Relaxed structures from a DFT study of the reaction (O)2GaMe* + H2O → (O)2Ga(OH)* + CH4 (co-reactant's ligand exchange; following O-H* + GaMe3 → O-GaMe2* + CH4 and then O-H* + O-GaMe2* → (O)2GaMe* + CH4; the grafted Ga is bonded to two O and two OH of the surface) on hydroxylated β-Ga2O3(010), with 5.8 terminal OH and 5.8 bridging OH per nm²

They can include metastable forms and reference structures, such as a clean host or a free molecule. Learned potentials proposed many of the starting structures, and made any amorphous part.

A slab (Ga49H31O89), relaxed in r2SCAN+rVV10 with the first 64 atoms held:
169
Lattice="11.595 0 0 -2.9132 11.8541 0 0 0 27.5" pbc="T T F"
H 0.086 2.013 6
H 5.876 2.017 6.003
H 3.481 5.823 6.08
H 9.279 5.826 6.08
H 0.776 6.104 6.14
H 6.575 6.106 6.142
H 3.143 9.469 6.338
H 8.938 9.467 6.337
O 2.661 6.245 6.366
O 8.458 6.245 6.366
O -0.102 5.953 6.536
O 5.697 5.956 6.538
O 2.764 10.25 6.752
O 8.56 10.249 6.75
O -0.211 1.915 6.909
O 5.583 1.913 6.912
H -0.789 7.461 7.334
H 5.008 7.463 7.335
H 4.661 0.448 7.402
H 10.461 0.448 7.402
H -1.98 11.414 7.382
H 3.818 11.414 7.382
H 4.384 3.201 7.571
H 10.173 3.206 7.567
Ga 0.117 4.928 8.009
Ga 5.914 4.929 8.009
Ga 2.827 6.977 7.999
Ga 8.624 6.977 8
O 1.466 0.061 8.066
O 7.262 0.062 8.067
O -1.32 7.886 8.054
O 4.476 7.888 8.054
O 1.3 11.826 8.138
O 7.098 11.827 8.137
O 1.547 3.789 8.156
O 7.344 3.789 8.156
O 4.306 3.982 8.152
O 10.102 3.982 8.155
O 1.374 8.075 8.206
O 7.172 8.075 8.206
Ga 1.709 9.922 8.244
Ga 7.506 9.922 8.244
Ga 1.116 1.959 8.26
Ga 6.912 1.959 8.261
Ga 2.921 4.041 9.534
Ga 8.717 4.042 9.535
Ga 4.236 1.048 9.644
Ga 10.034 1.049 9.644
O 2.686 2.036 9.598
O 8.483 2.036 9.598
O 0.06 5.902 9.586
O 5.857 5.903 9.587
O 2.857 5.961 9.554
O 8.654 5.961 9.554
Ga -0.03 7.827 9.558
Ga 5.768 7.827 9.558
O 0.17 9.834 9.603
O 5.967 9.835 9.604
Ga -1.381 10.825 9.586
Ga 4.416 10.825 9.586
O 2.834 9.941 9.747
O 8.632 9.941 9.747
O 0.026 1.931 9.768
O 5.823 1.93 9.769
O 9.959 3.995 11.049
O -1.297 7.864 11.039
O 4.511 7.887 11.041
O 7.347 3.85 11.128
O 1.535 3.863 11.135
O 4.145 3.98 11.052
Ga 5.763 4.829 11.063
Ga -0.032 4.876 11.116
Ga 2.903 7.015 11.062
Ga 8.693 6.979 11.097
O 1.325 8.008 11.133
O 7.133 8.004 11.142
O -1.404 11.823 11.149
O 10.073 0.04 11.182
O 4.268 0.052 11.187
Ga 1.318 1.88 11.214
Ga 7.135 1.871 11.212
Ga 1.542 9.992 11.203
Ga 7.353 9.984 11.211
O 4.401 11.812 11.154
O 8.576 2.054 12.644
Ga 8.808 4.036 12.561
Ga 2.956 4.071 12.558
O 5.848 5.894 12.564
O 8.618 5.949 12.627
O 2.815 5.981 12.583
Ga -0.136 7.814 12.556
Ga 5.689 7.806 12.563
O 0.097 9.8 12.628
Ga 10.145 1.046 12.728
Ga 4.336 1.091 12.713
O 0.153 1.931 12.735
O 5.962 1.926 12.722
O 2.756 2.085 12.656
O 0.034 5.901 12.654
O 5.904 9.785 12.65
O 2.716 9.935 12.724
O 8.511 9.943 12.742
Ga -1.47 10.81 12.696
Ga 4.334 10.792 12.694
O 4.254 4.021 14.002
O 10.085 3.98 14.041
O 4.409 7.842 14.02
O -1.428 7.889 14.014
O 7.389 3.869 14.143
Ga 5.852 4.883 14.079
Ga 2.815 6.973 14.128
O 1.271 7.977 14.143
O 4.283 0.066 14.234
Ga 1.394 1.923 14.221
Ga 7.184 1.855 14.23
O 1.596 3.957 14.199
Ga 8.631 6.901 14.221
O 7.079 7.927 14.19
Ga 7.263 9.938 14.231
Ga 1.474 10.004 14.204
O -1.418 11.841 14.225
O 4.359 11.8 14.244
O 10.081 0.018 14.253
Ga 0.029 4.961 14.266
Ga -0.222 7.92 15.448
Ga 8.871 3.945 15.461
Ga 3.154 4.016 15.511
Ga 5.531 7.836 15.529
O 0.078 9.77 15.542
O 5.811 1.972 15.636
O 8.561 2.096 15.584
O 2.758 2.171 15.616
O 5.911 5.929 15.606
O 5.866 9.689 15.586
O 0.074 1.972 15.681
O 8.714 5.838 15.734
O 2.818 5.922 15.676
O 2.755 9.904 15.725
Ga 4.196 1.048 15.806
Ga 10.04 1.044 15.804
O -0.053 6.041 15.78
O 8.567 9.893 15.782
Ga -1.384 10.844 15.781
Ga 4.416 10.791 15.8
H 5.751 2.759 16.207
H 5.439 5.451 16.33
H 3.358 6.419 16.358
H 2.218 10.31 16.445
H 0.617 1.767 16.462
H 8.015 10.366 16.458
H 9.446 8.421 16.845
O 4.485 4.048 16.855
O 9.975 3.985 17.013
O 4.465 7.516 17.013
O -1.341 7.909 17.008
Ga 10.104 5.949 17.082
O 4.412 0.009 17.266
O -1.347 11.809 17.312
O 7.338 11.852 17.271
O 4.588 11.521 17.434
H 4.124 8.298 17.456
H 6.696 0.114 17.718
H 0.64 11.728 17.696
H 6.457 11.692 17.658
H 4.193 4.059 17.77
H -2.201 11.753 17.763
H 9.653 3.678 17.868
O 10.025 5.828 18.877
H -1.515 6.694 19.289

A slab (Ga49H31O89), relaxed in r2SCAN+rVV10 with the first 64 atoms held:
169
Lattice="11.595 0 0 -2.9132 11.8541 0 0 0 27.5" pbc="T T F"
H 0.086 2.013 6
H 5.876 2.017 6.003
H 3.481 5.823 6.08
H 9.279 5.826 6.08
H 0.776 6.104 6.14
H 6.575 6.106 6.142
H 3.143 9.469 6.338
H 8.938 9.467 6.337
O 2.661 6.245 6.366
O 8.458 6.245 6.366
O -0.102 5.953 6.536
O 5.697 5.956 6.538
O 2.764 10.25 6.752
O 8.56 10.249 6.75
O -0.211 1.915 6.909
O 5.583 1.913 6.912
H -0.789 7.461 7.334
H 5.008 7.463 7.335
H 4.661 0.448 7.402
H 10.461 0.448 7.402
H -1.98 11.414 7.382
H 3.818 11.414 7.382
H 4.384 3.201 7.571
H 10.173 3.206 7.567
Ga 0.117 4.928 8.009
Ga 5.914 4.929 8.009
Ga 2.827 6.977 7.999
Ga 8.624 6.977 8
O 1.466 0.061 8.066
O 7.262 0.062 8.067
O -1.32 7.886 8.054
O 4.476 7.888 8.054
O 1.3 11.826 8.138
O 7.098 11.827 8.137
O 1.547 3.789 8.156
O 7.344 3.789 8.156
O 4.306 3.982 8.152
O 10.102 3.982 8.155
O 1.374 8.075 8.206
O 7.172 8.075 8.206
Ga 1.709 9.922 8.244
Ga 7.506 9.922 8.244
Ga 1.116 1.959 8.26
Ga 6.912 1.959 8.261
Ga 2.921 4.041 9.534
Ga 8.717 4.042 9.535
Ga 4.236 1.048 9.644
Ga 10.034 1.049 9.644
O 2.686 2.036 9.598
O 8.483 2.036 9.598
O 0.06 5.902 9.586
O 5.857 5.903 9.587
O 2.857 5.961 9.554
O 8.654 5.961 9.554
Ga -0.03 7.827 9.558
Ga 5.768 7.827 9.558
O 0.17 9.834 9.603
O 5.967 9.835 9.604
Ga -1.381 10.825 9.586
Ga 4.416 10.825 9.586
O 2.834 9.941 9.747
O 8.632 9.941 9.747
O 0.026 1.931 9.768
O 5.823 1.93 9.769
O 9.959 3.993 11.044
O -1.3 7.866 11.037
O 4.51 7.883 11.042
O 7.347 3.848 11.126
O 1.534 3.862 11.138
O 4.145 3.979 11.051
Ga 5.764 4.828 11.062
Ga -0.033 4.873 11.111
Ga 2.9 7.014 11.064
Ga 8.693 6.975 11.102
O 1.325 8.012 11.132
O 7.134 8.002 11.144
O -1.404 11.826 11.149
O 10.076 0.039 11.183
O 4.266 0.053 11.187
Ga 1.317 1.882 11.218
Ga 7.135 1.868 11.21
Ga 1.542 9.994 11.203
Ga 7.355 9.982 11.212
O 4.403 11.81 11.154
O 8.577 2.048 12.639
Ga 8.807 4.034 12.556
Ga 2.96 4.069 12.558
O 0.04 5.91 12.638
O 5.849 5.889 12.565
O 8.623 5.946 12.635
O 2.814 5.979 12.587
Ga -0.141 7.821 12.554
Ga 5.691 7.8 12.563
O 0.093 9.806 12.63
Ga 10.145 1.042 12.732
Ga 4.336 1.095 12.712
O 0.152 1.929 12.745
O 5.964 1.926 12.721
O 2.754 2.088 12.657
O 5.908 9.779 12.651
O 2.717 9.935 12.723
O 8.515 9.94 12.742
Ga -1.473 10.82 12.698
Ga 4.337 10.787 12.693
O 4.256 4.018 14.002
O 10.106 3.974 14.013
O 4.413 7.838 14.02
O -1.428 7.877 14.015
O 7.403 3.866 14.14
Ga 5.86 4.872 14.078
Ga 2.816 6.976 14.13
O 1.272 7.983 14.139
O 1.483 -0.001 14.231
O 4.28 0.067 14.231
Ga 1.383 1.936 14.236
Ga 7.191 1.852 14.225
O 1.588 3.952 14.209
Ga 0.032 4.981 14.246
Ga 8.637 6.882 14.243
O 7.087 7.915 14.197
Ga 7.268 9.923 14.232
Ga 1.472 10.007 14.201
O 4.364 11.796 14.242
O 10.089 0.006 14.253
Ga -0.22 7.92 15.448
Ga 8.909 3.936 15.451
Ga 3.161 4.017 15.514
Ga 5.536 7.827 15.531
O 0.073 9.774 15.542
O 5.819 1.969 15.63
O 8.578 2.091 15.567
O 2.759 2.171 15.611
O 5.917 5.92 15.603
O 5.864 9.681 15.58
O 2.825 5.921 15.675
O 2.75 9.898 15.719
Ga 10.019 1 15.817
Ga 4.2 1.053 15.8
O 0.071 1.958 15.779
O 8.726 5.812 15.76
O -0.03 6.042 15.769
O 8.567 9.883 15.787
Ga -1.393 10.834 15.772
Ga 4.412 10.78 15.795
H 5.778 2.744 16.219
H 5.452 5.442 16.33
H 3.363 6.419 16.358
H 2.215 10.298 16.444
H 0.644 1.524 16.457
H 8.008 10.355 16.461
H -0.749 3.444 16.812
O 4.488 4.041 16.858
H 9.466 8.395 16.914
O 10.04 3.954 16.987
O 4.469 7.504 17.012
O -1.314 7.882 17
Ga -1.46 5.937 17.101
O 1.506 0.041 17.252
O 4.412 0.015 17.262
O 7.315 11.792 17.27
O 4.582 11.509 17.428
H 4.15 8.279 17.482
H 6.693 0.106 17.717
H 6.434 11.644 17.663
H 0.645 11.745 17.702
H 4.199 4.077 17.773
H -2.192 11.711 17.787
O 10.045 5.963 18.889
H 9.951 5.066 19.219

A slab (Ga49H31O89), relaxed in r2SCAN+rVV10 with the first 64 atoms held:
169
Lattice="11.595 0 0 -2.9132 11.8541 0 0 0 27.5" pbc="T T F"
H 0.086 2.013 6
H 5.876 2.017 6.003
H 3.481 5.823 6.08
H 9.279 5.826 6.08
H 0.776 6.104 6.14
H 6.575 6.106 6.142
H 3.143 9.469 6.338
H 8.938 9.467 6.337
O 2.661 6.245 6.366
O 8.458 6.245 6.366
O -0.102 5.953 6.536
O 5.697 5.956 6.538
O 2.764 10.25 6.752
O 8.56 10.249 6.75
O -0.211 1.915 6.909
O 5.583 1.913 6.912
H -0.789 7.461 7.334
H 5.008 7.463 7.335
H 4.661 0.448 7.402
H 10.461 0.448 7.402
H -1.98 11.414 7.382
H 3.818 11.414 7.382
H 4.384 3.201 7.571
H 10.173 3.206 7.567
Ga 0.117 4.928 8.009
Ga 5.914 4.929 8.009
Ga 2.827 6.977 7.999
Ga 8.624 6.977 8
O 1.466 0.061 8.066
O 7.262 0.062 8.067
O -1.32 7.886 8.054
O 4.476 7.888 8.054
O 1.3 11.826 8.138
O 7.098 11.827 8.137
O 1.547 3.789 8.156
O 7.344 3.789 8.156
O 4.306 3.982 8.152
O 10.102 3.982 8.155
O 1.374 8.075 8.206
O 7.172 8.075 8.206
Ga 1.709 9.922 8.244
Ga 7.506 9.922 8.244
Ga 1.116 1.959 8.26
Ga 6.912 1.959 8.261
Ga 2.921 4.041 9.534
Ga 8.717 4.042 9.535
Ga 4.236 1.048 9.644
Ga 10.034 1.049 9.644
O 2.686 2.036 9.598
O 8.483 2.036 9.598
O 0.06 5.902 9.586
O 5.857 5.903 9.587
O 2.857 5.961 9.554
O 8.654 5.961 9.554
Ga -0.03 7.827 9.558
Ga 5.768 7.827 9.558
O 0.17 9.834 9.603
O 5.967 9.835 9.604
Ga -1.381 10.825 9.586
Ga 4.416 10.825 9.586
O 2.834 9.941 9.747
O 8.632 9.941 9.747
O 0.026 1.931 9.768
O 5.823 1.93 9.769
O 9.958 3.995 11.049
O -1.297 7.864 11.039
O 4.511 7.887 11.042
O 7.346 3.849 11.128
O 1.535 3.863 11.135
O 4.144 3.98 11.052
Ga 5.763 4.829 11.063
Ga -0.032 4.876 11.116
Ga 2.902 7.015 11.062
Ga 8.693 6.979 11.096
O 1.325 8.008 11.132
O 7.133 8.005 11.142
O -1.403 11.823 11.149
O 10.072 0.04 11.182
O 4.267 0.052 11.187
Ga 1.318 1.88 11.214
Ga 7.135 1.87 11.212
Ga 1.542 9.992 11.204
Ga 7.353 9.984 11.211
O 4.401 11.812 11.154
O 8.576 2.053 12.644
Ga 8.807 4.037 12.561
Ga 2.955 4.071 12.558
O 5.846 5.894 12.564
O 8.619 5.949 12.627
O 2.815 5.981 12.583
Ga -0.137 7.814 12.557
Ga 5.69 7.806 12.563
O 0.097 9.8 12.628
Ga 10.145 1.046 12.728
Ga 4.336 1.091 12.713
O 0.153 1.932 12.734
O 5.962 1.926 12.722
O 2.755 2.085 12.656
O 0.034 5.901 12.654
O 5.904 9.785 12.651
O 2.716 9.935 12.725
O 8.511 9.943 12.742
Ga -1.471 10.81 12.696
Ga 4.333 10.792 12.694
O 4.253 4.02 14.002
O 10.085 3.98 14.041
O 4.408 7.842 14.02
O -1.429 7.889 14.014
O 7.389 3.869 14.142
Ga 5.852 4.882 14.079
Ga 2.815 6.973 14.128
O 1.271 7.978 14.143
O 4.282 0.066 14.234
Ga 1.393 1.922 14.221
Ga 7.184 1.854 14.229
O 1.596 3.957 14.199
Ga 8.631 6.901 14.221
O 7.079 7.926 14.19
Ga 7.262 9.939 14.231
Ga 1.474 10.005 14.204
O -1.417 11.841 14.225
O 4.36 11.8 14.243
O 10.08 0.018 14.253
Ga 0.028 4.961 14.266
Ga -0.222 7.92 15.449
Ga 8.871 3.946 15.461
Ga 3.154 4.016 15.511
Ga 5.531 7.836 15.529
O 0.078 9.77 15.543
O 5.811 1.973 15.634
O 8.561 2.096 15.584
O 2.757 2.171 15.616
O 5.909 5.927 15.606
O 5.867 9.689 15.586
O 0.073 1.974 15.681
O 8.714 5.838 15.734
O 2.816 5.921 15.675
O 2.755 9.905 15.725
Ga 4.196 1.049 15.806
Ga 10.039 1.044 15.804
O -0.055 6.041 15.78
O 8.568 9.893 15.782
Ga -1.384 10.844 15.781
Ga 4.417 10.791 15.8
H 5.756 2.757 16.21
H 5.436 5.449 16.328
H 3.355 6.418 16.358
H 2.219 10.311 16.445
H 0.617 1.773 16.462
H 8.016 10.366 16.457
H 9.446 8.422 16.844
O 4.482 4.049 16.856
O 9.973 3.985 17.014
O 4.466 7.515 17.013
O -1.342 7.909 17.008
Ga 10.103 5.949 17.083
O 4.414 0.01 17.266
O 10.252 -0.001 17.271
O -1.345 11.809 17.312
O 4.589 11.523 17.433
H 4.129 8.296 17.46
H 6.696 0.115 17.718
H 0.642 11.727 17.696
H 6.458 11.692 17.659
H 4.188 4.07 17.77
H -2.2 11.755 17.763
H 9.65 3.678 17.868
O 10.024 5.828 18.878
H -1.518 6.694 19.29

A slab (Ga49H31O89), relaxed in r2SCAN+rVV10 with the first 64 atoms held:
169
Lattice="11.595 0 0 -2.9132 11.8541 0 0 0 27.5" pbc="T T F"
H 0.086 2.013 6
H 5.876 2.017 6.003
H 3.481 5.823 6.08
H 9.279 5.826 6.08
H 0.776 6.104 6.14
H 6.575 6.106 6.142
H 3.143 9.469 6.338
H 8.938 9.467 6.337
O 2.661 6.245 6.366
O 8.458 6.245 6.366
O -0.102 5.953 6.536
O 5.697 5.956 6.538
O 2.764 10.25 6.752
O 8.56 10.249 6.75
O -0.211 1.915 6.909
O 5.583 1.913 6.912
H -0.789 7.461 7.334
H 5.008 7.463 7.335
H 4.661 0.448 7.402
H 10.461 0.448 7.402
H -1.98 11.414 7.382
H 3.818 11.414 7.382
H 4.384 3.201 7.571
H 10.173 3.206 7.567
Ga 0.117 4.928 8.009
Ga 5.914 4.929 8.009
Ga 2.827 6.977 7.999
Ga 8.624 6.977 8
O 1.466 0.061 8.066
O 7.262 0.062 8.067
O -1.32 7.886 8.054
O 4.476 7.888 8.054
O 1.3 11.826 8.138
O 7.098 11.827 8.137
O 1.547 3.789 8.156
O 7.344 3.789 8.156
O 4.306 3.982 8.152
O 10.102 3.982 8.155
O 1.374 8.075 8.206
O 7.172 8.075 8.206
Ga 1.709 9.922 8.244
Ga 7.506 9.922 8.244
Ga 1.116 1.959 8.26
Ga 6.912 1.959 8.261
Ga 2.921 4.041 9.534
Ga 8.717 4.042 9.535
Ga 4.236 1.048 9.644
Ga 10.034 1.049 9.644
O 2.686 2.036 9.598
O 8.483 2.036 9.598
O 0.06 5.902 9.586
O 5.857 5.903 9.587
O 2.857 5.961 9.554
O 8.654 5.961 9.554
Ga -0.03 7.827 9.558
Ga 5.768 7.827 9.558
O 0.17 9.834 9.603
O 5.967 9.835 9.604
Ga -1.381 10.825 9.586
Ga 4.416 10.825 9.586
O 2.834 9.941 9.747
O 8.632 9.941 9.747
O 0.026 1.931 9.768
O 5.823 1.93 9.769
O -1.294 7.875 11.044
O 4.51 7.89 11.044
O 7.347 3.849 11.127
O 1.53 3.862 11.135
O 4.138 3.982 11.057
O 9.943 3.991 11.083
Ga 5.764 4.823 11.06
Ga -0.043 4.86 11.096
Ga 2.907 7.012 11.064
Ga 8.696 6.985 11.084
O 1.329 8.012 11.135
O 7.133 8 11.13
O -1.411 11.824 11.149
O 4.412 11.818 11.146
O 10.087 0.04 11.184
O 4.262 0.051 11.188
Ga 1.318 1.882 11.218
Ga 7.136 1.879 11.21
Ga 1.549 9.997 11.205
Ga 7.354 9.982 11.209
Ga -0.118 7.819 12.549
O 8.581 2.044 12.648
O 2.751 2.074 12.638
Ga 8.795 4.041 12.629
Ga 2.951 4.064 12.57
O 0.02 5.897 12.624
O 5.83 5.884 12.563
O 2.804 5.981 12.585
O 8.63 5.967 12.615
Ga 5.701 7.8 12.561
O 0.107 9.806 12.646
O 5.917 9.787 12.636
Ga 10.147 1.045 12.73
Ga 4.335 1.085 12.724
O 5.966 1.907 12.719
O 2.728 9.948 12.721
O 8.529 9.913 12.73
Ga -1.469 10.803 12.688
Ga 4.35 10.79 12.68
O 0.142 1.958 12.752
O 4.205 4.018 14.033
O 4.439 7.84 14.031
O 7.368 3.864 14.092
Ga 5.812 4.846 14.07
Ga 2.849 6.968 14.128
O -1.376 7.885 14.058
O 1.32 8.009 14.126
O 10.133 0.001 14.248
Ga 7.21 1.827 14.215
Ga 1.404 1.915 14.222
O 1.578 3.939 14.196
O 9.974 4.049 14.198
Ga -0.004 4.89 14.175
Ga 8.637 6.953 14.167
O 7.087 7.95 14.151
Ga 7.28 9.931 14.224
Ga 1.507 10.037 14.213
O -1.436 11.83 14.22
O 4.399 11.777 14.236
O 4.299 0.081 14.262
Ga -0.103 7.933 15.428
Ga 5.563 7.823 15.538
O 5.865 2.003 15.611
O 2.759 2.124 15.551
O 8.622 2.065 15.557
Ga 3.114 4.007 15.576
O 5.897 5.919 15.566
O 5.899 9.681 15.591
O 0.093 9.76 15.6
Ga 8.581 3.949 15.653
O 0.073 6.032 15.663
O 2.85 5.957 15.677
O 8.677 5.961 15.723
O 2.77 9.914 15.736
Ga 10.073 1.015 15.8
Ga 4.25 1.12 15.835
O 0.086 2.015 15.784
O 8.608 9.835 15.776
Ga -1.381 10.84 15.774
Ga 4.446 10.781 15.799
H 6.145 2.684 16.275
H 6.351 5.415 16.298
H 3.413 6.431 16.351
H 2.243 10.353 16.448
H 0.677 1.628 16.465
H 8.042 10.277 16.455
Ga -1.408 5.931 16.739
O 7.097 4.034 16.858
O 4.547 7.527 17.057
H -0.853 3.652 17.17
O 3.906 3.823 17.198
O -1.049 7.68 17.248
O 4.459 0.017 17.255
O 9.944 4.194 17.276
H -1.821 8.255 17.348
O -1.392 11.838 17.287
O 7.357 11.821 17.271
O 4.609 11.505 17.438
H 4.344 4.621 17.51
H 4.208 8.323 17.478
H 6.712 0.095 17.719
H -2.25 11.748 17.731
H 6.471 11.676 17.654
H 0.704 11.779 17.723
H 7.342 3.873 17.773
